Relaxed structures from a DFT study of the MnP-type NiSi(010) / 7 atomic planes of N-terminated rock-salt TiN(111) / MnP-type NiSi(010) junction

They can include metastable forms and reference structures, such as a clean host or a free molecule. Learned potentials proposed many of the starting structures, and made any amorphous part.

The stack (N60Ni113Si113Ti45), relaxed in r2SCAN under constraints:
331
Lattice="10.4115 0 0 -0.1383 11.0209 0 0 0 44" pbc="T T F"
Si 0.903 1.302 6.5
Si 6.109 1.302 6.5
Ni 2.6 2.791 6.5
Ni 7.806 2.791 6.5
Ni -0.016 3.48 6.5
Ni 5.189 3.48 6.5
Si 3.465 4.97 6.5
Si 8.671 4.97 6.5
Si 0.834 6.812 6.5
Si 6.039 6.812 6.5
Ni 2.531 8.301 6.5
Ni 7.736 8.301 6.5
Ni -0.086 8.99 6.5
Ni 5.12 8.99 6.5
Si 3.396 10.48 6.5
Si 8.602 10.48 6.5
Ni 5.161 0.032 8.161
Ni 10.367 0.032 8.161
Ni 2.545 0.72 8.161
Ni 7.751 0.72 8.161
Si 4.242 2.21 8.161
Si 9.448 2.21 8.161
Si 1.61 4.052 8.161
Si 6.816 4.052 8.161
Ni 5.092 5.542 8.161
Ni 10.298 5.542 8.161
Ni 2.476 6.231 8.161
Ni 7.682 6.231 8.161
Si 4.173 7.72 8.161
Si 9.379 7.72 8.161
Si 1.541 9.562 8.161
Si 6.747 9.562 8.161
Si 0.903 1.302 9.822
Si 6.109 1.302 9.822
Ni 2.6 2.791 9.822
Ni 7.806 2.791 9.822
Ni -0.016 3.48 9.822
Ni 5.189 3.48 9.822
Si 3.465 4.97 9.822
Si 8.671 4.97 9.822
Si 0.834 6.812 9.822
Si 6.039 6.812 9.822
Ni 2.531 8.301 9.822
Ni 7.736 8.301 9.822
Ni -0.086 8.99 9.822
Ni 5.12 8.99 9.822
Si 3.396 10.48 9.822
Si 8.602 10.48 9.822
Ni 7.759 0.707 11.445
Si 6.776 4.114 11.407
Ni 5.156 0.035 11.521
Ni 10.355 0.019 11.504
Ni 2.521 0.702 11.491
Si 4.266 2.16 11.463
Si 9.475 2.194 11.48
Si 1.605 4.042 11.485
Ni 10.319 5.544 11.475
Ni 5.052 5.574 11.465
Ni 2.47 6.229 11.5
Ni 7.681 6.255 11.461
Si 9.398 7.714 11.469
Si 4.134 7.761 11.49
Si 1.548 9.561 11.5
Si 6.751 9.564 11.481
Ni 7.769 2.82 12.949
Ni 2.637 2.748 13.051
Ni 0.004 3.425 13.142
Ni 5.148 3.466 13.109
Si 8.779 5.011 13.114
Si 5.962 6.91 13.105
Ni 7.765 8.304 13.101
Ni -0.076 8.948 13.131
Ni 5.086 9.064 13.128
Si 0.862 1.271 13.207
Si 3.512 4.989 13.173
Si 0.899 6.739 13.216
Ni 2.521 8.334 13.191
Si 8.569 10.463 13.175
Si 3.349 10.554 13.23
Si 6.362 0.998 13.27
Si 6.807 4.313 14.327
Ni 7.591 6.389 14.641
Si 8.84 1.948 14.711
Si 1.831 4.03 14.761
Ni -0.003 5.319 14.849
Si 9.486 7.587 14.77
Ni 10.126 10.993 14.815
Ni 5.028 0.102 14.902
Ni 2.45 0.811 14.87
Si 4.204 2.304 14.886
Ni 5.113 5.734 14.922
Ni 2.592 6.15 14.94
Si 4.15 7.845 14.869
Si 1.46 9.525 14.895
Si 6.565 9.013 14.987
Ni 7.6 0.013 15.199
Ni 6.473 2.307 15.178
Ni 0.443 2.439 15.468
Ni 2.763 2.936 16.45
Ni 7.039 4.701 16.442
Si 6.28 7.012 16.506
Ni 2.584 8.247 16.474
Ni 0.11 8.577 16.517
Si 3.09 10.52 16.505
Si 9.334 3.952 16.607
Si 3.823 4.904 16.553
Ni 9.066 6.325 16.626
Si 1.034 6.444 16.609
Ni 4.896 9.179 16.556
Si 8.81 9.867 16.552
Ni 9.168 1.155 16.783
Si 1.313 1.346 17.302
Si 6.75 10.918 17.314
Si 6.212 2.674 17.37
N 2.552 0.153 18.033
N 7.345 1.467 18.149
N 7.977 9.775 18.144
N 6.027 7.317 18.214
N 5.374 10.353 18.231
N 10.354 0.859 18.315
N 4.796 2.281 18.324
N 1.891 2.839 18.258
N 9.521 3.698 18.337
N 6.699 4.202 18.287
N 3.966 5.17 18.262
N 1.19 5.892 18.263
N 3.249 8.131 18.311
N 8.783 6.658 18.41
N 0.407 8.947 18.374
Ti 7.162 5.958 19.231
Ti 1.612 7.64 19.23
Ti 2.306 4.624 19.329
Ti 4.365 6.85 19.327
Ti 9.217 8.288 19.318
Ti 3.703 9.764 19.347
Ti 3.167 1.788 19.416
Ti 9.953 5.407 19.352
Ti 6.431 9.001 19.399
Ti 0.884 10.478 19.417
Ti 8.725 0.348 19.461
Ti 0.304 2.524 19.516
Ti 7.938 3.201 19.531
Ti 5.076 3.94 19.509
Ti 5.823 0.995 19.583
N 8.337 4.914 20.643
N 5.575 5.651 20.612
N 2.775 6.379 20.588
N 0.007 7.156 20.603
N 7.631 7.86 20.609
N 4.835 8.575 20.588
N 2.068 9.333 20.626
N 9.683 10.094 20.638
N 6.918 10.786 20.64
N 4.22 0.478 20.656
N 1.496 1.254 20.663
N 9.113 1.996 20.698
N 6.307 2.712 20.728
N 3.504 3.449 20.673
N 0.737 4.217 20.652
Ti 1.184 5.912 21.838
Ti 8.776 6.64 21.843
Ti 6.014 7.329 21.789
Ti 3.213 8.099 21.812
Ti 0.417 8.838 21.837
Ti 8.079 9.598 21.849
Ti 2.642 0.057 21.912
Ti 10.277 0.778 21.908
Ti 7.492 1.457 21.891
Ti 4.683 2.179 21.905
Ti 1.922 2.949 21.869
Ti 9.522 3.704 21.872
Ti 6.727 4.441 21.943
Ti 3.959 5.158 21.892
Ti 5.278 10.29 21.857
N 6.459 9.056 23.016
N 8.66 0.266 23.089
N 5.847 0.969 23.139
N 0.31 2.472 23.122
N 7.922 3.217 23.128
N 5.134 3.937 23.138
N 2.341 4.677 23.078
N 9.94 5.422 23.088
N 7.155 6.106 23.12
N 4.397 6.849 23.078
N 1.616 7.623 23.07
N 9.259 8.356 23.067
N 3.653 9.814 23.091
N 0.877 10.556 23.115
N 3.072 1.724 23.164
Ti 7.616 7.815 24.152
Ti 4.823 8.57 24.212
Ti 9.078 1.99 24.35
Ti 0.725 4.229 24.306
Ti 0.03 7.073 24.275
Ti 2.068 9.334 24.319
Ti 9.682 10.146 24.324
Ti 6.923 10.853 24.312
Ti 6.324 2.701 24.414
Ti 3.537 3.513 24.36
Ti 2.781 6.386 24.4
Ti 4.271 0.441 24.543
Ti 1.463 1.283 24.511
Ti 8.392 5.008 24.468
Ti 5.562 5.746 24.529
N 7.439 1.448 25.348
N 1.143 5.871 25.311
N 3.921 5.15 25.4
N 3.246 8.123 25.42
N 5.391 10.159 25.419
N 2.486 10.959 25.356
N 10.237 0.734 25.476
N 4.666 2.224 25.497
N 1.881 3.042 25.487
N 9.52 3.647 25.474
N 6.751 4.348 25.46
N 8.822 6.761 25.513
N 6.049 7.529 25.488
N 7.997 9.379 25.55
N 0.315 8.919 25.753
Si 9.167 8.296 26.443
Si 6.39 9.134 26.458
Ni 8.566 0.839 26.718
Si 1.768 3.816 27.04
Si 9.461 2.925 27.058
Ni 0.772 6.034 27.104
Si 3.708 7.835 27.076
Ni 3.019 0.16 27.196
Si 4.431 2.024 27.204
Si 6.737 4.56 27.174
Ni 3.246 5.61 27.164
Ni 5.661 6.567 27.184
Si 1.072 9.732 27.233
Ni 0.483 0.927 27.322
Ni 8.512 6.092 27.414
Ni 6.861 10.566 28.343
Ni 8.363 8.666 28.482
Si 7.441 1.676 28.578
Ni 5.463 8.571 28.615
Si 9.46 10.632 28.579
Si 4.561 10.72 28.595
Ni 5.703 3.094 28.717
Ni 8.257 3.811 28.731
Ni 2.854 9.108 28.706
Si 2.208 1.487 28.763
Ni 0.521 3.025 28.762
Ni 3.176 3.583 28.774
Si 4.775 5.217 28.783
Si 10.076 5.203 28.835
Si 2.098 6.845 28.763
Si 7.089 6.906 28.901
Ni 0.388 8.344 28.894
Ni 0.483 0.837 30.254
Ni 5.808 0.879 30.298
Ni 3.181 0.165 30.412
Ni 8.357 0.263 30.442
Si 4.089 2.333 30.406
Si 9.22 2.418 30.37
Si 1.453 4.225 30.438
Si 3.931 7.948 30.378
Si 6.648 9.612 30.368
Si 1.312 9.727 30.41
Si 6.586 4.26 30.458
Ni 3.139 5.722 30.482
Ni 8.314 5.699 30.494
Si 9.148 7.863 30.455
Ni 0.521 6.392 30.575
Ni 5.635 6.441 30.551
Si 2.148 1.416 32.033
Si 4.718 10.663 32.016
Si 9.87 10.672 32.023
Si 7.373 1.466 32.076
Ni 0.452 2.922 32.06
Ni 5.657 2.931 32.078
Ni 3.041 3.6 32.067
Ni 8.244 3.627 32.09
Si 4.728 5.082 32.128
Si 9.951 5.081 32.114
Si 2.147 7.022 32.112
Si 7.324 6.998 32.106
Ni 0.382 8.482 32.08
Ni 5.581 8.488 32.067
Ni 2.986 9.178 32.085
Ni 8.176 9.164 32.101
Ni 3.173 0.197 33.732
Ni 8.379 0.197 33.732
Ni 0.557 0.885 33.732
Ni 5.762 0.885 33.732
Si 4.039 2.376 33.732
Si 9.244 2.376 33.732
Si 1.407 4.218 33.732
Si 6.613 4.218 33.732
Ni 3.104 5.707 33.732
Ni 8.31 5.707 33.732
Ni 0.488 6.396 33.732
Ni 5.693 6.396 33.732
Si 3.969 7.886 33.732
Si 9.175 7.886 33.732
Si 1.338 9.728 33.732
Si 6.543 9.728 33.732
Si 2.184 1.457 35.393
Si 7.389 1.457 35.393
Ni 0.46 2.948 35.393
Ni 5.665 2.948 35.393
Ni 3.049 3.637 35.393
Ni 8.255 3.637 35.393
Si 4.746 5.126 35.393
Si 9.952 5.126 35.393
Si 2.114 6.968 35.393
Si 7.32 6.968 35.393
Ni 0.391 8.458 35.393
Ni 5.596 8.458 35.393
Ni 2.98 9.147 35.393
Ni 8.186 9.147 35.393
Si 4.677 10.636 35.393
Si 9.883 10.636 35.393
Ni 3.173 0.197 37.055
Ni 8.379 0.197 37.055
Ni 0.557 0.885 37.055
Ni 5.762 0.885 37.055
Si 4.039 2.376 37.055
Si 9.244 2.376 37.055
Si 1.407 4.218 37.055
Si 6.613 4.218 37.055
Ni 3.104 5.707 37.055
Ni 8.31 5.707 37.055
Ni 0.488 6.396 37.055
Ni 5.693 6.396 37.055
Si 3.969 7.886 37.055
Si 9.175 7.886 37.055
Si 1.338 9.728 37.055
Si 6.543 9.728 37.055

The stack (N60Ni110Si110Ti45), relaxed in r2SCAN under constraints:
325
Lattice="10.4115 0 0 -0.1383 11.0209 0 0 0 44" pbc="T T F"
Si 0.933 0.613 6.5
Si 6.139 0.613 6.5
Ni 2.63 2.103 6.5
Ni 7.836 2.103 6.5
Ni 0.013 2.791 6.5
Ni 5.219 2.791 6.5
Si 3.495 4.282 6.5
Si 8.701 4.282 6.5
Si 0.864 6.124 6.5
Si 6.069 6.124 6.5
Ni 2.561 7.613 6.5
Ni 7.766 7.613 6.5
Ni -0.056 8.302 6.5
Ni 5.15 8.302 6.5
Si 3.426 9.792 6.5
Si 8.632 9.792 6.5
Ni 2.575 0.032 8.161
Ni 7.781 0.032 8.161
Si 4.272 1.522 8.161
Si 9.478 1.522 8.161
Si 1.64 3.363 8.161
Si 6.846 3.363 8.161
Ni 5.122 4.854 8.161
Ni 10.328 4.854 8.161
Ni 2.506 5.543 8.161
Ni 7.712 5.543 8.161
Si 4.203 7.032 8.161
Si 9.409 7.032 8.161
Si 1.571 8.874 8.161
Si 6.777 8.874 8.161
Ni 5.053 10.364 8.161
Ni 10.259 10.364 8.161
Si 0.933 0.613 9.822
Si 6.139 0.613 9.822
Ni 2.63 2.103 9.822
Ni 7.836 2.103 9.822
Ni 0.013 2.791 9.822
Ni 5.219 2.791 9.822
Si 3.495 4.282 9.822
Si 8.701 4.282 9.822
Si 0.864 6.124 9.822
Si 6.069 6.124 9.822
Ni 2.561 7.613 9.822
Ni 7.766 7.613 9.822
Ni -0.056 8.302 9.822
Ni 5.15 8.302 9.822
Si 3.426 9.792 9.822
Si 8.632 9.792 9.822
Ni 2.564 0.027 11.467
Ni 7.78 0.024 11.481
Si 4.274 1.503 11.472
Si 9.504 1.496 11.452
Si 1.647 3.379 11.459
Si 6.843 3.385 11.463
Ni 5.117 4.861 11.48
Ni 10.326 4.865 11.476
Ni 2.489 5.543 11.462
Ni 7.708 5.559 11.486
Si 4.199 7.027 11.475
Si 9.389 7.043 11.492
Si 1.568 8.876 11.469
Si 6.777 8.862 11.514
Ni 5.053 10.358 11.501
Ni 10.25 10.359 11.472
Ni 7.88 2.103 13.028
Si 0.928 0.591 13.146
Ni 2.621 2.097 13.116
Ni 0.053 2.789 13.093
Ni 5.208 2.792 13.095
Si 3.462 4.293 13.125
Si 8.753 4.289 13.116
Si 6.061 6.139 13.13
Ni 2.546 7.574 13.101
Ni -0.048 8.311 13.106
Si 3.385 9.749 13.124
Si 6.138 0.635 13.165
Si 0.868 6.102 13.176
Ni 7.768 7.665 13.227
Ni 5.121 8.273 13.157
Si 8.669 9.832 13.169
Ni 7.823 0.132 14.741
Si 6.986 3.358 14.68
Ni 5.102 4.785 14.733
Ni 7.706 5.548 14.741
Ni 4.921 10.416 14.723
Si 4.173 1.518 14.774
Si 9.496 1.587 14.806
Ni -0.048 4.899 14.847
Si 4.138 6.961 14.805
Si 9.482 7.05 14.828
Si 1.521 8.81 14.823
Si 6.722 9.07 14.767
Ni 2.425 10.971 14.793
Si 1.646 3.265 14.86
Ni 2.472 5.447 14.915
Ni 10.274 10.435 14.866
Ni 5.595 2.565 16.144
Si 1.326 1.038 16.238
Si 3.645 3.622 16.204
Ni 7.746 7.682 16.18
Ni 5.11 8.36 16.218
Si 6.016 6.151 16.297
Ni 0.018 2.895 16.382
Si 8.702 4.434 16.361
Ni 2.569 7.613 16.418
Ni 10.265 8.392 16.441
Ni 7.981 2.245 16.499
Si 8.358 9.938 16.624
Si 3.541 10.111 16.657
Si 1.251 5.697 16.936
N 2.381 9.229 17.811
N 9.78 9.866 17.81
N 4.348 0.213 17.9
N 1.634 1.035 17.93
N 9.287 1.876 17.94
N 6.474 2.513 17.861
N 3.604 3.331 17.918
N 0.878 4.181 17.862
N 5.741 5.529 17.908
N 2.812 6.204 17.916
N 0.235 6.886 17.853
N 7.191 10.555 17.857
N 8.521 4.791 18.021
N 7.805 7.657 18.054
N 5.001 8.436 18.077
Ti 6.048 0.799 18.778
Ti 5.338 3.764 18.946
Ti 4.521 6.76 18.943
Ti 1.059 10.385 18.948
Ti 8.887 0.21 19.019
Ti 3.268 1.569 18.957
Ti 0.456 2.416 18.973
Ti 8.069 3.043 19.042
Ti 7.345 6.047 19.037
Ti 1.825 7.55 19.046
Ti 9.441 8.148 18.979
Ti 6.631 8.926 18.979
Ti 2.527 4.53 19.117
Ti 10.11 5.274 19.158
Ti 3.861 9.628 19.216
N 0.044 0.62 20.243
N 7.64 1.334 20.226
N 4.87 2.065 20.187
N 0.613 8.7 20.24
N 2.074 2.813 20.252
N 9.702 3.551 20.295
N 6.901 4.288 20.278
N 4.13 5.019 20.283
N 1.336 5.751 20.337
N 8.96 6.481 20.317
N 6.162 7.198 20.302
N 3.397 7.924 20.322
N 8.268 9.415 20.275
N 5.508 10.173 20.279
N 2.661 10.902 20.275
Ti 1.631 1.117 21.437
Ti 7.107 10.69 21.45
Ti 4.458 0.404 21.459
Ti 9.281 1.847 21.48
Ti 6.47 2.567 21.479
Ti 3.678 3.282 21.499
Ti 5.72 5.474 21.518
Ti 2.938 6.283 21.519
Ti 0.193 7.006 21.515
Ti 7.822 7.728 21.498
Ti 5.011 8.415 21.533
Ti 2.209 9.171 21.535
Ti 9.872 9.883 21.497
Ti 0.905 4.014 21.6
Ti 8.509 4.722 21.554
N 8.827 0.132 22.697
N 6.052 0.848 22.692
N 3.263 1.592 22.704
N 5.318 3.81 22.741
N 7.312 5.988 22.731
N 4.554 6.745 22.738
N 9.433 8.222 22.691
N 6.658 8.951 22.692
N 3.877 9.679 22.712
N 1.062 10.414 22.708
N 0.475 2.349 22.757
N 8.087 3.087 22.785
N 2.504 4.52 22.762
N 10.157 5.255 22.754
N 1.783 7.475 22.81
Ti 0.066 0.67 23.827
Ti 8.952 6.519 23.819
Ti 7.623 1.438 23.907
Ti 4.901 2.116 23.949
Ti 8.255 9.342 23.93
Ti 2.741 10.911 23.859
Ti 4.074 4.951 23.957
Ti 6.186 7.226 24.05
Ti 0.566 8.65 23.985
Ti 5.492 10.132 23.955
Ti 2.119 2.749 24.055
Ti 9.687 3.521 24.091
Ti 1.343 5.778 24.08
Ti 3.383 8.023 24.057
Ti 6.908 4.348 24.191
N 7.814 7.747 24.943
N 4.481 0.354 24.994
N 3.701 3.273 25.049
N 5.034 8.533 24.952
N 1.683 0.967 25.139
N 6.486 2.615 25.072
N 0.909 4.078 25.088
N 8.599 4.905 25.116
N 5.635 5.581 25.146
N 9.247 1.748 25.151
N 3.045 6.279 25.192
N 0.026 6.925 25.231
N 2.15 9.278 25.184
N 7.247 10.635 25.215
N 9.923 10.1 25.259
Si 8.941 0.271 26.087
Si 1.263 10.511 26.138
Si 9.301 5.984 26.372
Si 4.467 6.15 26.4
Ni 5.055 2.897 26.49
Ni 2.542 2.169 26.647
Ni 7.742 2.369 26.569
Ni 2.59 7.703 26.592
Ni -0.057 8.467 26.63
Si 4.353 0.722 26.664
Si 1.209 3.968 26.782
Ni 7.747 7.724 26.816
Ni 5.093 8.376 26.823
Si 6.77 9.863 26.775
Ni 2.595 5.62 28.145
Ni 2.718 0.144 28.177
Ni 8.033 0.292 28.188
Si 1.039 1.72 28.247
Si 6.212 1.789 28.155
Si 3.525 3.458 28.196
Si 8.711 3.505 28.24
Ni -0.008 5.064 28.214
Si 0.954 7.229 28.206
Si 3.419 9.022 28.205
Si 8.771 9.095 28.226
Ni 0.079 10.586 28.159
Ni 5.184 4.933 28.268
Ni 7.941 5.674 28.299
Si 6.136 7.01 28.252
Ni 5.187 10.559 28.263
Si 6.893 4.414 29.839
Si 4.224 6.246 29.846
Ni 5.134 8.428 29.799
Si 6.859 9.976 29.841
Si 4.327 0.786 29.878
Si 9.575 0.763 29.861
Ni 7.822 2.233 29.949
Ni 2.606 2.252 29.932
Ni 5.192 2.932 29.906
Ni -0.024 2.952 29.857
Si 1.677 4.445 29.858
Si 9.497 6.321 29.891
Ni 2.532 7.752 29.917
Ni 7.767 7.815 29.857
Ni -0.05 8.487 29.911
Si 1.648 9.958 29.865
Ni 2.726 0.193 31.543
Ni 7.924 0.192 31.54
Si 0.979 1.679 31.533
Si 6.183 1.672 31.542
Si 8.77 3.547 31.537
Si 3.564 3.55 31.544
Ni 0.062 5.018 31.538
Ni 5.265 5.024 31.518
Ni 2.647 5.701 31.53
Ni 7.843 5.713 31.503
Si 0.918 7.186 31.544
Si 6.122 7.21 31.494
Si 3.516 9.038 31.519
Si 8.699 9.054 31.534
Ni 0 10.534 31.53
Ni 5.207 10.521 31.505
Si 4.34 0.769 33.182
Si 9.546 0.769 33.182
Ni 2.616 2.259 33.182
Ni 7.822 2.259 33.182
Ni 0 2.948 33.182
Ni 5.206 2.948 33.182
Si 1.697 4.437 33.182
Si 6.902 4.437 33.182
Si 4.271 6.279 33.182
Si 9.477 6.279 33.182
Ni 2.547 7.77 33.182
Ni 7.753 7.77 33.182
Ni -0.069 8.458 33.182
Ni 5.136 8.458 33.182
Si 1.628 9.948 33.182
Si 6.833 9.948 33.182
Ni 2.713 0.197 34.843
Ni 7.919 0.197 34.843
Si 0.989 1.687 34.843
Si 6.195 1.687 34.843
Si 3.563 3.529 34.843
Si 8.769 3.529 34.843
Ni 0.055 5.018 34.843
Ni 5.26 5.018 34.843
Ni 2.644 5.707 34.843
Ni 7.85 5.707 34.843
Si 0.92 7.198 34.843
Si 6.126 7.198 34.843
Si 3.494 9.039 34.843
Si 8.7 9.039 34.843
Ni -0.015 10.529 34.843
Ni 5.191 10.529 34.843
Si 4.34 0.769 36.504
Si 9.546 0.769 36.504
Ni 2.616 2.259 36.504
Ni 7.822 2.259 36.504
Ni 0 2.948 36.504
Ni 5.206 2.948 36.504
Si 1.697 4.437 36.504
Si 6.902 4.437 36.504
Si 4.271 6.279 36.504
Si 9.477 6.279 36.504
Ni 2.547 7.77 36.504
Ni 7.753 7.77 36.504
Ni -0.069 8.458 36.504
Ni 5.136 8.458 36.504
Si 1.628 9.948 36.504
Si 6.833 9.948 36.504

One of the parted halves (N60Ni56Si56Ti45), relaxed in r2SCAN with the first 48 atoms held:
217
Lattice="10.4115 0 0 -0.1383 11.0209 0 0 0 44" pbc="T T F"
Si 1.62 1.01 6.5
Si 6.826 1.01 6.5
Ni 3.317 2.5 6.5
Ni 8.523 2.5 6.5
Ni 0.7 3.188 6.5
Ni 5.906 3.188 6.5
Si 4.182 4.679 6.5
Si 9.388 4.679 6.5
Si 1.551 6.521 6.5
Si 6.756 6.521 6.5
Ni 3.248 8.01 6.5
Ni 8.453 8.01 6.5
Ni 0.631 8.699 6.5
Ni 5.837 8.699 6.5
Si 4.113 10.189 6.5
Si 9.319 10.189 6.5
Ni 3.262 0.429 8.161
Ni 8.468 0.429 8.161
Si 4.959 1.919 8.161
Si 10.165 1.919 8.161
Si 2.327 3.761 8.161
Si 7.533 3.761 8.161
Ni 0.603 5.251 8.161
Ni 5.809 5.251 8.161
Ni 3.193 5.94 8.161
Ni 8.399 5.94 8.161
Si 4.89 7.429 8.161
Si 10.096 7.429 8.161
Si 2.258 9.271 8.161
Si 7.464 9.271 8.161
Ni 0.534 10.761 8.161
Ni 5.74 10.761 8.161
Si 1.62 1.01 9.822
Si 6.826 1.01 9.822
Ni 3.317 2.5 9.822
Ni 8.523 2.5 9.822
Ni 0.7 3.188 9.822
Ni 5.906 3.188 9.822
Si 4.182 4.679 9.822
Si 9.388 4.679 9.822
Si 1.551 6.521 9.822
Si 6.756 6.521 9.822
Ni 3.248 8.01 9.822
Ni 8.453 8.01 9.822
Ni 0.631 8.699 9.822
Ni 5.837 8.699 9.822
Si 4.113 10.189 9.822
Si 9.319 10.189 9.822
Si 4.885 7.384 11.442
Si 10.078 7.387 11.429
Si 7.498 9.324 11.442
Ni 3.254 0.445 11.456
Ni 8.473 0.46 11.471
Si 10.204 1.946 11.539
Si 4.946 1.955 11.531
Si 7.497 3.722 11.52
Si 2.312 3.765 11.483
Ni 0.598 5.234 11.478
Ni 5.801 5.225 11.494
Ni 3.182 5.928 11.469
Ni 8.392 5.904 11.489
Si 2.263 9.298 11.452
Ni 0.519 10.792 11.488
Ni 5.733 10.786 11.473
Ni 0.573 8.744 13.008
Ni 5.872 8.695 12.976
Si 6.795 1.009 13.147
Ni 8.527 2.469 13.142
Ni 3.298 2.56 13.121
Si 6.805 6.525 13.118
Si 1.524 6.562 13.099
Ni 3.25 8.005 13.075
Ni 8.488 8.026 13.077
Si 4.091 10.166 13.098
Si 1.721 0.896 13.185
Si 9.44 4.637 13.151
Si 4.16 4.72 13.189
Si 9.281 10.252 13.177
Ni 5.835 3.143 13.298
Ni 0.747 3.184 13.255
Si 5.016 7.5 14.708
Si 2.021 9.22 14.663
Ni 5.734 10.646 14.669
Ni 8.34 0.396 14.845
Si 7.56 3.787 14.795
Ni 5.873 5.327 14.799
Ni 0.643 5.4 14.844
Ni 8.527 5.886 14.783
Ni 3.197 6.111 14.827
Si 10.126 7.521 14.777
Si 7.444 9.15 14.792
Ni 0.397 10.88 14.941
Si 4.541 1.934 14.986
Si 10.043 2.009 14.959
Si 2.378 3.983 14.99
Ni 3.299 10.992 15.054
Ni 1.927 1.856 15.211
Ni 3.459 8.396 16.126
Ni 5.838 3.237 16.247
Si 6.566 1.022 16.322
Ni 8.373 2.469 16.368
Si 9.794 4.331 16.367
Si 1.684 6.871 16.383
Ni 8.59 7.916 16.391
Ni 6.116 8.326 16.443
Ni 0.593 8.871 16.375
Si 4.4 5.229 16.507
Si 7.126 6.107 16.522
Si 9.056 10.142 16.473
Ni 3.503 3.15 16.85
Si 1.47 0.458 17.096
Si 4.113 10.629 17.1
N 5.809 0.222 17.801
N 3.083 0.697 17.99
N 3.766 9.091 18.009
N 0.995 9.858 18.046
N 0.475 1.476 18.138
N 5.185 3.06 18.095
N 10.029 4.538 18.073
N 7.247 5.348 18.078
N 4.466 5.955 18.085
N 1.698 6.665 18.095
N 9.283 7.469 18.149
N 8.601 10.449 18.122
N 7.992 2.284 18.212
N 2.39 3.767 18.228
N 6.512 8.188 18.227
Ti 9.637 2.768 19.05
Ti 6.825 3.608 19.083
Ti 1.286 5.029 19.145
Ti 3.348 7.322 19.106
Ti 0.515 8.06 19.059
Ti 8.14 8.713 19.139
Ti 7.559 0.641 19.223
Ti 4.771 1.458 19.237
Ti 4.028 4.308 19.226
Ti 8.906 5.847 19.186
Ti 6.085 6.551 19.241
Ti 2.013 2.141 19.273
Ti 5.377 9.389 19.26
Ti 10.18 10.903 19.324
Ti 2.556 10.149 19.365
N 8.435 4.054 20.43
N 0.089 6.258 20.431
N 2.113 8.439 20.438
N 1.542 0.359 20.535
N 9.152 1.121 20.469
N 6.365 1.856 20.454
N 3.596 2.589 20.506
N 0.801 3.302 20.459
N 5.664 4.787 20.464
N 2.868 5.532 20.452
N 7.71 6.985 20.474
N 4.89 7.725 20.461
N 9.758 9.179 20.464
N 6.978 9.943 20.47
N 4.203 10.675 20.482
Ti 1.669 6.751 21.648
Ti 5.902 0.119 21.731
Ti 3.148 0.848 21.731
Ti 0.353 1.55 21.723
Ti 7.973 2.312 21.662
Ti 5.202 3.048 21.691
Ti 2.442 3.764 21.749
Ti 10.051 4.479 21.707
Ti 7.252 5.24 21.748
Ti 4.457 6.041 21.709
Ti 9.308 7.482 21.682
Ti 6.527 8.215 21.68
Ti 3.762 8.936 21.702
Ti 8.554 10.388 21.725
Ti 0.979 9.664 21.75
N 7.551 0.623 22.834
N 9.604 2.845 22.816
N 6.835 3.582 22.827
N 4.036 4.319 22.833
N 1.243 5.034 22.809
N 8.883 5.756 22.803
N 6.097 6.486 22.829
N 3.305 7.234 22.828
N 0.52 7.962 22.829
N 8.152 8.703 22.849
N 4.778 1.359 22.855
N 1.975 2.107 22.852
N 5.363 9.449 22.852
N 2.568 10.164 22.869
N 10.19 10.898 22.856
Ti 1.5 0.244 24.414
Ti 9.125 0.976 24.392
Ti 6.343 1.717 24.389
Ti 3.559 2.457 24.404
Ti 0.773 3.192 24.388
Ti 8.398 3.926 24.378
Ti 5.615 4.669 24.382
Ti 2.83 5.401 24.373
Ti 0.045 6.131 24.359
Ti 7.67 6.868 24.376
Ti 4.883 7.601 24.386
Ti 2.097 8.335 24.379
Ti 9.718 9.066 24.386
Ti 6.935 9.798 24.39
Ti 4.151 10.534 24.406
N 7.976 2.264 25.143
N 5.193 3.005 25.148
N 2.402 3.743 25.15
N 10.031 4.475 25.136
N 7.251 5.206 25.145
N 4.46 5.941 25.149
N 1.672 6.67 25.135
N 9.303 7.396 25.139
N 5.925 0.06 25.163
N 3.135 0.795 25.167
N 0.342 1.53 25.154
N 6.515 8.133 25.151
N 3.728 8.868 25.159
N 0.939 9.6 25.163
N 8.565 10.341 25.162
